Relaxed point defects in W2AlB2 (Pmmn)

Each is one defect in a periodic cell, named by the atoms that it adds and removes. Nearby atoms may have rearranged, and its site needn't be the most stable one. Unless it was free, the lattice is the bulk crystal's, which may come from another functional.

One Al vacancy (Al17B36W36), relaxed in r2SCAN:
89
Lattice="0 -9.3613 0 -9.5226 0 0 0 0 -11.1687" pbc="T T T"
Al -5.567 -8.581 -10.456
Al -2.369 -8.581 -10.456
Al -8.729 -5.472 -10.457
Al -5.596 -5.504 -10.502
Al -2.339 -5.504 -10.502
Al -8.729 -2.329 -10.457
Al -5.596 -2.297 -10.502
Al -2.339 -2.297 -10.502
W -3.968 -3.901 -8.952
W -7.144 -7.025 -8.905
W -3.968 -7.021 -8.93
W -0.792 -7.025 -8.905
W -7.142 -3.901 -8.94
W -0.794 -3.901 -8.94
W -7.144 -0.776 -8.905
W -3.968 -0.78 -8.93
W -0.792 -0.776 -8.905
B -8.729 -8.581 -8.261
B -5.557 -8.581 -8.175
B -2.379 -8.581 -8.175
B -8.729 -5.463 -8.175
B -5.556 -5.462 -8.192
B -2.379 -5.462 -8.192
B -8.729 -2.338 -8.175
B -5.556 -2.339 -8.192
B -2.379 -2.339 -8.192
B -8.729 -7.031 -7.206
B -5.559 -7.018 -7.194
B -2.377 -7.018 -7.194
B -8.729 -3.901 -7.2
B -5.55 -3.901 -7.208
B -2.386 -3.901 -7.208
B -8.729 -0.77 -7.206
B -5.559 -0.783 -7.194
B -2.377 -0.783 -7.194
W -7.147 -8.581 -6.462
W -3.968 -8.581 -6.454
W -0.788 -8.581 -6.462
W -7.137 -5.455 -6.456
W -3.968 -5.458 -6.461
W -0.798 -5.455 -6.456
W -7.137 -2.346 -6.456
W -3.968 -2.344 -6.461
W -0.798 -2.346 -6.456
W -8.729 -7.003 -4.738
W -5.55 -7.016 -4.717
W -2.386 -7.016 -4.717
W -8.729 -3.901 -4.713
W -5.55 -3.901 -4.707
W -2.385 -3.901 -4.707
W -8.729 -0.799 -4.738
W -5.55 -0.785 -4.717
W -2.386 -0.785 -4.717
B -7.128 -8.581 -4.019
B -3.968 -8.581 -3.98
B -0.808 -8.581 -4.019
B -7.14 -5.461 -3.97
B -3.968 -5.457 -3.956
B -0.796 -5.461 -3.97
B -7.14 -2.34 -3.97
B -3.968 -2.344 -3.956
B -0.796 -2.34 -3.97
B -7.136 -7.017 -2.996
B -3.968 -7.022 -2.984
B -0.8 -7.017 -2.996
B -7.144 -3.901 -2.98
B -3.968 -3.901 -2.967
B -0.791 -3.901 -2.98
B -7.136 -0.784 -2.996
B -3.968 -0.779 -2.984
B -0.8 -0.784 -2.996
W -8.729 -8.581 -2.374
W -5.563 -8.581 -2.253
W -2.372 -8.581 -2.253
W -8.729 -5.476 -2.243
W -5.566 -5.475 -2.223
W -2.369 -5.475 -2.223
W -8.729 -2.325 -2.243
W -5.566 -2.326 -2.223
W -2.369 -2.326 -2.223
Al -3.968 -7.037 -0.699
Al -7.157 -3.901 -0.695
Al -3.968 -3.901 -0.667
Al -0.779 -3.901 -0.695
Al -3.968 -0.764 -0.699
Al -7.295 -7.172 -0.63
Al -0.64 -7.172 -0.63
Al -7.295 -0.629 -0.63
Al -0.64 -0.629 -0.63
